Relaxed point defects in HfZn2Al (P4/mmm)

Each is one defect in a periodic cell, named by the atoms that it adds and removes. Nearby atoms may have rearranged, and its site needn't be the most stable one. Unless it was free, the lattice is the bulk crystal's, which may come from another functional.

One Hf vacancy (Al12Hf11Zn24), relaxed in PBEsol:
47
Lattice="-3.9797 -7.9594 -4.0077 3.9797 -7.9594 4.0077 -7.9594 3.9797 4.0077" pbc="T T T"
Zn -3.98 -9.89 -2.041
Zn -5.908 -7.96 -2.042
Zn -2.049 -7.963 -2.045
Zn -3.984 -6.021 -2.038
Zn -1.99 -3.98 -2.004
Al -1.896 -14.02 0
Hf -3.975 -11.941 0
Hf -0.001 -11.931 0
Al -1.991 -9.953 -0.008
Hf -3.978 -7.962 0.038
Hf 0 -7.959 0
Al -5.973 -5.974 -0.011
Al -1.991 -5.968 -0.018
Hf -7.956 -3.981 -0.005
Hf -3.973 -3.975 0.003
Hf 0.001 -3.987 0
Al -5.97 -1.99 0
Al -1.887 -1.892 0.003
Zn -1.992 -11.963 2.001
Zn -4 -9.957 2.007
Zn 0.031 -9.952 2.014
Zn -5.978 -7.98 2.006
Zn -1.974 -7.957 2.007
Zn -7.981 -5.974 1.996
Zn -3.98 -5.97 2.004
Zn 0.021 -5.965 2.012
Zn -5.985 -3.982 2
Zn -1.981 -3.959 2.001
Zn 1.99 -3.98 2.004
Zn -7.99 -1.987 1.994
Zn -3.959 -1.983 2.001
Zn -5.967 0.024 2.007
Zn -3.98 1.99 2.004
Al -6.072 -10.047 4.004
Hf -3.986 -7.964 4.005
Hf -0.004 -7.958 4.012
Al -5.968 -5.971 4.025
Al -1.987 -5.965 4.019
Hf -3.982 -3.977 3.97
Al -5.968 -1.986 4.016
Al -1.99 -1.99 4.008
Hf -3.985 0.002 4.008
Al -6.063 2.08 4.008
Zn -3.975 -5.918 6.046
Zn -3.979 -2.049 6.049
Zn -5.911 -3.976 6.053
Zn -2.051 -3.979 6.05

One Zn vacancy (Al12Hf12Zn23), relaxed in PBEsol:
47
Lattice="-3.9797 -7.9594 -4.0077 3.9797 -7.9594 4.0077 -7.9594 3.9797 4.0077" pbc="T T T"
Hf -3.982 -7.934 -3.981
Zn -1.989 -11.934 -1.994
Zn -3.983 -9.928 -2.003
Al -1.985 -5.971 -0.053
Hf 0 -11.962 0.024
Al -5.967 -9.943 0.006
Al -1.99 -9.949 0
Hf -7.963 -7.958 0.006
Hf -3.98 -7.937 -0.024
Al -5.972 -5.972 -0.045
Hf -7.959 -3.98 0
Hf -3.978 -4.005 -0.027
Al -5.963 -1.997 0
Al -1.99 -1.99 0
Al -1.995 -13.928 0.053
Zn -5.976 -11.938 2.012
Zn -2.001 -11.932 2.002
Zn 0.003 -9.971 2.003
Zn -7.957 -9.949 2.023
Zn -3.989 -9.944 2.005
Zn -5.97 -7.959 2.004
Zn -1.991 -7.964 1.994
Zn 1.992 -7.963 2.011
Zn -7.95 -5.974 2.002
Zn -3.982 -5.97 1.985
Zn 0 -5.97 2.004
Zn -9.938 -3.986 2.006
Zn -5.963 -3.981 1.996
Zn -1.992 -3.976 1.996
Zn -7.933 -1.989 2.003
Zn -3.974 -1.994 2.001
Zn -5.97 0 2.004
Zn -2.002 -0.006 2.006
Hf -3.976 -7.961 4.002
Hf -0.002 -7.963 4.007
Al -5.972 -5.976 4.002
Al -1.993 -5.968 4.003
Hf -7.954 -3.984 4.007
Hf -3.98 -3.98 4.008
Hf -0.005 -3.975 4.008
Al -5.967 -1.992 4.013
Hf -7.958 0.003 4.008
Al -5.976 1.997 4.008
Al -5.967 -9.947 4.053
Zn -5.958 -7.954 6.009
Zn -3.986 -5.965 6.014
Zn -0.026 -5.97 6.012

One Al vacancy (Al11Hf12Zn24), relaxed in PBEsol:
47
Lattice="-3.9797 -7.9594 -4.0077 3.9797 -7.9594 4.0077 -7.9594 3.9797 4.0077" pbc="T T T"
Zn -1.985 -7.939 -1.99
Zn -3.961 -5.965 -1.989
Zn -1.995 -4.001 -1.99
Al -1.973 -13.93 -0.005
Al -1.983 -9.957 0.003
Hf -3.98 -7.959 0
Hf 0.002 -7.969 0.013
Al -5.977 -5.962 -0.003
Al -1.989 -5.966 0.007
Al -9.947 -5.946 -0.003
Hf -3.989 -3.978 0.014
Hf 0.005 -3.969 0.008
Hf -7.996 -3.937 0.001
Al -5.986 -1.988 0.005
Al -1.981 -1.981 -0.002
Zn -3.974 -13.918 2.006
Zn -5.965 -11.918 1.99
Zn -1.99 -11.939 2.004
Zn -3.999 -9.954 1.989
Zn -0.005 -9.961 2.002
Zn -7.931 -9.948 1.989
Zn -5.974 -7.979 1.99
Zn -2 -7.959 2.015
Zn -9.936 -7.949 2.006
Zn -7.959 -5.97 2.004
Zn -3.976 -5.983 2.014
Zn -0.002 -5.972 2.006
Zn -5.982 -3.99 2.001
Zn -1.99 -3.98 2.004
Zn -7.988 -1.991 2.019
Zn -3.977 -1.987 2.002
Zn -0.003 -1.977 1.994
Zn -5.98 0.009 1.998
Zn -1.98 -0.001 1.993
Hf -7.911 -11.891 4.006
Hf -7.923 -8.002 4.007
Hf -4.028 -8.008 4.009
Hf 0 -7.959 4.008
Al -5.972 -5.993 4.011
Al -1.998 -5.978 4.01
Hf -3.985 -3.99 4
Hf 0.009 -3.982 3.994
Al -5.97 -1.99 4.008
Al -1.99 -1.993 4
Hf -3.981 0.01 3.995
Zn -3.98 -5.97 6.012
Zn -5.959 -3.989 6.017
